Relaxed structures: Pnnm Pd2B(010) on Fm-3m MgO(100)

6 cells of Pd2B(010) on 10 of MgO(100), with [001] along [01-2]; the film is strained by −0.5% and −0.6% in the plane and +0.9% along its normal. The learned potential PET-MAD placed the film on the substrate, for up to three pairs of terminations. DFT then relaxed up to 6 Å on each side of the interface, with the rest of the substrate held and the rest of the film rigid, and the same atoms of each slab alone.

The interface (30 B, 90 Mg, 90 O and 60 Pd atoms), relaxed in r2SCAN+rVV10:
270
Lattice="2.9591 8.8772 0 -8.8772 2.9591 0 0 0 44.8" pbc="T T F"
O -4.441 1.479 7.011
O -1.482 1.479 7.011
Mg -5.921 2.959 7.027
Mg -2.962 2.959 7.027
Mg -0.003 2.959 7.027
O -7.4 4.438 7.011
O -4.441 4.438 7.011
O -1.482 4.438 7.011
O 1.477 4.438 7.011
Mg -5.921 5.918 7.027
Mg -2.962 5.918 7.027
Mg -0.003 5.918 7.027
O -4.441 7.397 7.011
O -1.482 7.397 7.011
O 1.477 7.397 7.011
Mg -5.921 8.877 7.027
Mg -2.962 8.877 7.027
Mg -0.003 8.877 7.027
Mg 2.956 8.877 7.027
O -4.441 10.357 7.011
Mg -4.441 1.479 9.115
Mg -1.482 1.479 9.115
O -5.921 2.959 9.134
O -2.962 2.959 9.134
O -0.003 2.958 9.134
Mg -7.4 4.439 9.115
Mg -4.441 4.439 9.115
Mg -1.482 4.439 9.115
Mg 1.477 4.439 9.115
O -5.921 5.918 9.134
O -2.962 5.918 9.134
O -0.003 5.918 9.134
Mg -4.441 7.397 9.115
Mg -1.482 7.397 9.115
Mg 1.477 7.397 9.115
O -5.921 8.877 9.134
O -2.962 8.877 9.134
O -0.003 8.877 9.134
O 2.956 8.877 9.134
Mg -4.441 10.357 9.115
O -1.481 1.479 11.227
Mg -5.92 2.959 11.21
Mg -2.961 2.959 11.21
Mg -0.002 2.959 11.21
O -7.399 4.438 11.227
O -4.44 4.438 11.227
O -1.481 4.438 11.227
O 1.478 4.438 11.227
Mg -5.92 5.918 11.21
Mg -2.961 5.918 11.21
Mg -0.002 5.918 11.21
O -4.44 7.397 11.227
O -1.481 7.397 11.227
O 1.478 7.397 11.227
Mg -5.92 8.877 11.21
Mg -2.961 8.877 11.21
Mg -0.002 8.877 11.21
Mg 2.957 8.877 11.21
O -4.44 10.356 11.227
O -1.481 10.356 11.227
O 0 0 13.31
Mg -4.439 1.48 13.31
Mg -1.48 1.48 13.31
O -5.918 2.959 13.31
O -2.959 2.959 13.31
O 0 2.959 13.31
Mg -7.398 4.439 13.31
Mg -4.439 4.439 13.31
Mg -1.48 4.439 13.31
Mg 1.48 4.439 13.31
O -5.918 5.918 13.31
O -2.959 5.918 13.31
O 0 5.918 13.31
Mg -4.439 7.398 13.31
Mg -1.479 7.398 13.31
Mg 1.48 7.398 13.31
O -5.918 8.877 13.31
O -2.959 8.877 13.31
O 0 8.877 13.31
Mg -4.439 10.357 13.31
Mg 0 0 15.402
O -4.439 1.48 15.402
O -1.48 1.48 15.402
Mg -5.918 2.959 15.402
Mg -2.959 2.959 15.402
Mg 0 2.959 15.402
O -7.398 4.439 15.402
O -4.439 4.439 15.402
O -1.48 4.439 15.402
O 1.48 4.439 15.402
Mg -5.918 5.918 15.402
Mg -2.959 5.918 15.402
Mg 0 5.918 15.402
O -4.439 7.398 15.402
O -1.479 7.398 15.402
O 1.48 7.398 15.402
Mg -5.918 8.877 15.402
Mg -2.959 8.877 15.402
Mg 0 8.877 15.402
O -4.439 10.357 15.402
O 0 0 17.494
Mg -4.439 1.479 17.494
Mg -1.48 1.48 17.494
O -5.918 2.959 17.494
O -2.959 2.959 17.494
O 0 2.959 17.494
Mg -7.398 4.439 17.494
Mg -4.439 4.439 17.494
Mg -1.48 4.439 17.494
Mg 1.48 4.439 17.494
O -5.918 5.918 17.494
O -2.959 5.918 17.494
O 0 5.918 17.494
Mg -4.439 7.398 17.494
Mg -1.479 7.398 17.494
Mg 1.48 7.398 17.494
O -5.918 8.877 17.494
O -2.959 8.877 17.494
O 0 8.877 17.494
Mg -4.439 10.357 17.494
O -4.436 1.48 19.595
O -1.482 1.477 19.594
Mg -5.917 2.96 19.595
Mg -2.958 2.961 19.593
Mg 0 2.958 19.596
O -7.399 4.436 19.594
O -4.438 4.442 19.592
O -1.475 4.44 19.595
O 1.476 4.438 19.595
Mg -5.921 5.917 19.595
Mg -2.955 5.921 19.593
Mg 0 5.918 19.597
O -4.438 7.399 19.592
O -1.475 7.399 19.596
O 1.475 7.396 19.596
Mg -5.921 8.875 19.593
Mg -2.954 8.879 19.595
Mg -0.001 8.876 19.596
Mg 2.958 8.875 19.593
O -4.438 10.354 19.593
Mg -4.434 1.49 21.701
Mg -1.485 1.474 21.688
O -5.914 2.961 21.7
O -2.961 2.96 21.68
O 0.005 2.959 21.698
Mg -7.396 4.438 21.701
Mg -4.441 4.441 21.69
Mg -1.474 4.447 21.698
Mg 1.474 4.426 21.702
O -5.929 5.914 21.694
O -2.945 5.933 21.68
O 0.004 5.921 21.727
Mg -4.439 7.394 21.68
Mg -1.472 7.409 21.707
Mg 1.472 7.384 21.697
O -5.932 8.868 21.684
O -2.941 8.888 21.698
O -0.007 8.868 21.718
O 2.952 8.869 21.68
Mg -4.433 10.362 21.686
O -1.492 1.466 23.746
O -4.443 7.398 23.726
O -4.445 10.362 23.75
Mg -0.048 2.917 23.808
Mg -5.944 2.977 23.844
Mg -2.926 2.994 23.77
O -7.409 4.429 23.833
O -4.427 4.447 23.765
O -1.486 4.454 23.778
Mg -5.88 5.9 23.829
Mg -2.97 5.952 23.761
O 1.494 7.357 23.836
Mg -5.863 8.848 23.757
Mg -3.007 8.909 23.799
Mg -5.923 11.811 23.753
O -4.414 1.51 23.866
Mg -0.021 5.901 23.884
O -7.381 7.361 23.871
O -1.48 7.433 23.895
Mg 0.023 8.892 23.856
Pd -4.41 2.164 26.18
Pd 1.096 3.949 26.159
Pd 2.037 6.876 26.208
Pd 0.226 0.908 26.336
Pd -2.313 8.023 26.275
Pd -3.317 5.067 26.36
B -0.453 2.769 26.889
B -4.995 4.021 26.917
B 0.453 5.741 26.927
B -3.973 6.976 26.87
B 1.499 8.709 26.933
B -3.011 9.92 26.866
Pd -2.085 1.656 27.625
Pd -5.592 5.912 27.619
Pd -4.594 8.848 27.596
Pd -6.523 2.907 27.725
Pd -1.052 4.552 27.745
Pd -0.075 7.547 27.763
Pd 1.669 5.257 28.625
Pd 0.652 2.326 28.688
Pd -3.836 3.704 28.706
Pd -2.846 6.685 28.704
Pd 2.637 8.204 28.666
Pd -1.838 9.643 28.663
B -3.198 1.885 29.467
B -7.644 3.411 29.491
B -2.241 4.853 29.5
B -6.635 6.368 29.467
B -1.257 7.824 29.513
B -5.639 9.308 29.454
Pd -1.613 3.011 30.282
Pd -6.046 4.514 30.275
Pd -0.62 5.974 30.277
Pd -5.059 7.469 30.278
Pd 0.367 8.941 30.281
Pd -4.075 10.422 30.285
Pd 0.122 0.806 31.246
Pd -4.326 2.276 31.237
Pd 1.104 3.77 31.234
Pd 2.083 6.727 31.216
Pd -3.332 5.235 31.257
Pd -2.345 8.196 31.261
B -0.477 2.645 32.045
B -4.916 4.125 32.045
B 0.509 5.604 32.045
B -3.93 7.084 32.045
B 1.495 8.563 32.045
B -2.943 10.043 32.045
Pd -2.07 1.532 32.852
Pd -6.508 3.012 32.852
Pd -1.083 4.491 32.852
Pd -5.522 5.971 32.852
Pd -0.097 7.45 32.852
Pd -4.536 8.93 32.852
Pd 0.648 2.27 33.817
Pd -3.791 3.749 33.817
Pd 1.635 5.229 33.817
Pd -2.804 6.708 33.817
Pd 2.621 8.188 33.817
Pd -1.818 9.667 33.817
B -3.196 1.906 34.634
B -7.635 3.386 34.634
B -2.21 4.865 34.634
B -6.648 6.345 34.634
B -1.223 7.824 34.634
B -5.662 9.304 34.634
Pd -1.578 3.012 35.385
Pd -6.016 4.491 35.385
Pd -0.591 5.971 35.385
Pd -5.03 7.45 35.385
Pd 0.395 8.93 35.385
Pd -4.043 10.409 35.385
Pd 0.159 0.79 36.445
Pd -4.28 2.269 36.445
Pd 1.145 3.749 36.445
Pd -3.294 5.228 36.445
Pd 2.131 6.708 36.445
Pd -2.307 8.187 36.445
B -0.461 2.641 37.215
B -4.899 4.12 37.215
B 0.526 5.6 37.215
B -3.913 7.079 37.215
B 1.512 8.559 37.215
B -2.926 10.038 37.215
Pd -2.053 1.527 37.849
Pd -6.492 3.007 37.849
Pd -1.067 4.486 37.849
Pd -5.505 5.966 37.849
Pd -0.08 7.445 37.849
Pd -4.519 8.925 37.849

The strained slab of Pnnm Pd2B(010) alone (30 B and 60 Pd atoms), relaxed in r2SCAN+rVV10:
90
Lattice="2.9591 8.8772 0 -8.8772 2.9591 0 0 0 25.6" pbc="T T F"
Pd 0.135 0.797 7.052
Pd -4.303 2.277 7.051
Pd 1.121 3.756 7.05
Pd -3.316 5.236 7.052
Pd 2.108 6.715 7.052
Pd -2.331 8.195 7.051
B -0.504 2.654 7.642
B -4.942 4.134 7.642
B 0.482 5.613 7.642
B -3.956 7.093 7.642
B 1.469 8.572 7.642
B -2.97 10.052 7.642
Pd -2.082 1.536 8.438
Pd -6.52 3.016 8.438
Pd -1.094 4.495 8.438
Pd -5.534 5.975 8.437
Pd -0.109 7.455 8.438
Pd -4.547 8.934 8.438
Pd 0.634 2.275 9.449
Pd -3.805 3.755 9.45
Pd 1.62 5.234 9.449
Pd -2.819 6.714 9.45
Pd 2.606 8.193 9.45
Pd -1.832 9.673 9.449
B -3.195 1.908 10.233
B -7.633 3.387 10.233
B -2.208 4.867 10.233
B -6.647 6.346 10.232
B -1.222 7.826 10.233
B -5.66 9.305 10.233
Pd -1.598 3.019 11.024
Pd -6.037 4.499 11.024
Pd -0.612 5.979 11.024
Pd -5.051 7.458 11.024
Pd 0.374 8.938 11.024
Pd -4.064 10.417 11.024
Pd 0.125 0.801 11.996
Pd -4.314 2.281 11.996
Pd 1.111 3.76 11.995
Pd -3.328 5.24 11.996
Pd 2.097 6.719 11.996
Pd -2.341 8.199 11.996
B -0.474 2.645 12.792
B -4.913 4.124 12.792
B 0.512 5.604 12.792
B -3.927 7.083 12.792
B 1.498 8.563 12.792
B -2.94 10.043 12.792
Pd -2.067 1.532 13.599
Pd -6.506 3.011 13.599
Pd -1.081 4.491 13.599
Pd -5.519 5.971 13.599
Pd -0.094 7.45 13.599
Pd -4.533 8.93 13.599
Pd 0.651 2.269 14.564
Pd -3.788 3.749 14.564
Pd 1.637 5.228 14.564
Pd -2.801 6.708 14.564
Pd 2.624 8.188 14.564
Pd -1.815 9.667 14.564
B -3.193 1.906 15.381
B -7.632 3.386 15.381
B -2.207 4.865 15.381
B -6.645 6.345 15.381
B -1.22 7.824 15.381
B -5.659 9.304 15.381
Pd -1.575 3.011 16.132
Pd -6.013 4.491 16.132
Pd -0.588 5.97 16.132
Pd -5.027 7.45 16.132
Pd 0.398 8.929 16.132
Pd -4.041 10.409 16.132
Pd 0.162 0.789 17.191
Pd -4.277 2.269 17.191
Pd 1.148 3.748 17.191
Pd -3.291 5.228 17.191
Pd 2.134 6.708 17.191
Pd -2.304 8.187 17.191
B -0.458 2.64 17.962
B -4.896 4.12 17.962
B 0.529 5.6 17.962
B -3.91 7.079 17.962
B 1.515 8.559 17.962
B -2.924 10.038 17.962
Pd -2.05 1.527 18.596
Pd -6.489 3.007 18.596
Pd -1.064 4.486 18.596
Pd -5.503 5.966 18.596
Pd -0.078 7.445 18.596
Pd -4.516 8.925 18.596
